Relaxed structures from a DFT study of the aqueous cleavage of the Si-N bond of Si(OSiH3)2(OH)-NHSiH3 (a cluster model of silicon oxynitride) by H3PO4; 3 further explicit waters

They can include metastable forms and fragments. Learned potentials proposed many of the starting structures.

The reactants' complex (20 H, 1 N, 10 O, 1 P and 4 Si atoms, singlet), relaxed in B3LYP-D4 in a continuum of water:
36
pbc="F F F"
O -1.431 -1.492 0.165
Si -0.468 -0.896 1.303
O 0.191 -2.081 2.165
Si 0.525 -2.8 3.618
O -1.145 0.197 2.272
Si -2.115 1.523 2.478
N 0.889 -0.029 0.488
Si 2.348 0.525 1.419
O -0.643 1.837 -3.067
P -1.492 1.51 -1.765
O -2.782 2.445 -1.939
O -0.713 1.877 -0.531
O -2.025 0.095 -1.817
O -0.644 -1.791 -3.209
O 1.909 1.307 -2.778
O 1.647 -1.27 -1.897
H -1.719 -0.891 -0.593
H 0.916 -4.2 3.343
H 1.64 -2.072 4.266
H -0.679 -2.757 4.478
H -1.295 2.751 2.397
H -3.185 1.536 1.457
H -2.712 1.411 3.829
H 0.402 0.813 0.046
H 3.122 -0.684 1.755
H 1.846 1.215 2.621
H 3.088 1.43 0.519
H 0.346 1.649 -2.962
H -2.595 3.397 -1.871
H -0.593 -1.557 -4.148
H 0.844 -1.551 -2.414
H -1.189 -1.078 -2.792
H 1.934 0.37 -2.462
H 2.268 1.83 -2.044
H 2.3 -1.979 -1.984
H 1.209 -0.591 -0.345

The products' complex (20 H, 1 N, 10 O, 1 P and 4 Si atoms, singlet), relaxed in B3LYP-D4 in a continuum of water:
36
pbc="F F F"
O -2.408 0.025 -0.229
Si -0.962 0.762 -0.272
O -0.325 0.671 -1.752
Si 0.693 -0.058 -2.823
O -1.134 2.311 0.152
Si -0.942 3.464 1.314
N 2.932 1.455 1.828
Si 3.242 2.131 0.156
O 2.135 -1.086 1.567
P 0.744 -1.332 1.057
O 0.587 -2.127 -0.206
O 0.065 0.114 0.837
O -0.098 -1.96 2.251
O -3.045 -1.655 -2.151
O -1.595 -3.512 -0.821
O -2.6 -2.277 1.461
H -0.731 -3.057 -0.615
H 2.039 -0.217 -2.229
H 0.15 -1.372 -3.235
H 0.779 0.831 -4.005
H 0.446 3.427 1.833
H -1.891 3.219 2.425
H -1.213 4.779 0.693
H 2.212 1.983 2.341
H 4.15 1.165 -0.488
H 1.928 2.213 -0.498
H 3.859 3.456 0.353
H -2.695 -1.409 1.018
H -2.647 -1.436 -3.008
H 2.598 0.435 1.776
H 3.774 1.462 2.419
H -2.669 -0.559 -1.005
H -1.067 -2.118 2.015
H -1.381 -4.424 -1.067
H -2.518 -2.419 -1.805
H -2.411 -2.886 0.712

An intermediate (20 H, 1 N, 10 O, 1 P and 4 Si atoms, singlet), relaxed in B3LYP-D4 in a continuum of water:
36
pbc="F F F"
O -2.737 0.365 -0.643
Si -1.428 -0.574 -0.298
O -1.036 -0.974 1.252
Si -0.677 -0.373 2.739
O -0.603 -1.346 -1.496
Si 0.341 -1.015 -2.802
N -2.677 -2.124 -0.272
Si -2.066 -3.612 0.544
O 0.164 3.054 0.8
P -0.292 2.349 -0.528
O 0.75 2.693 -1.652
O -1.647 2.828 -0.922
O -0.235 0.812 -0.294
O 2.365 0.027 0.433
O 2.272 2.215 2.053
O 3.187 1.841 -1.432
H -2.548 1.322 -0.788
H 0.772 -0.521 3.007
H -1.059 1.056 2.83
H -1.44 -1.152 3.742
H 1.747 -0.791 -2.397
H 0.275 -2.191 -3.702
H -0.164 0.181 -3.519
H -2.955 -2.322 -1.241
H -2.812 -4.761 -0.02
H -2.345 -3.482 1.985
H -0.627 -3.756 0.26
H 1.011 2.728 1.264
H 1.712 2.377 -1.537
H 1.423 0.128 0.18
H 3.083 1.113 -0.774
H 2.518 -0.919 0.57
H 2.463 1.363 1.593
H 3.041 2.779 1.878
H 3.761 2.495 -1.003
H -3.542 -1.814 0.188

A reactant or product on its own (9 H, 7 O, 1 P and 3 Si atoms, singlet), relaxed in B3LYP-D4 in a continuum of water:
20
pbc="F F F"
O 0.899 -0.576 -3.225
P 1.058 0.061 -1.912
O 2.261 1.083 -1.95
O 1.287 -0.912 -0.681
O -0.188 0.862 -1.404
Si -1.235 0.773 -0.112
O -2.455 1.798 -0.395
O -0.414 1.148 1.218
Si 0.967 1.095 2.125
O -1.865 -0.701 -0.049
Si -1.671 -2.306 0.304
H 2.464 1.537 -1.111
H 1.989 -1.579 -0.779
H -2.296 2.753 -0.413
H 2.117 1.504 1.283
H 0.795 2.042 3.248
H 1.172 -0.278 2.637
H -0.714 -2.457 1.423
H -1.173 -3.012 -0.897
H -2.997 -2.835 0.691
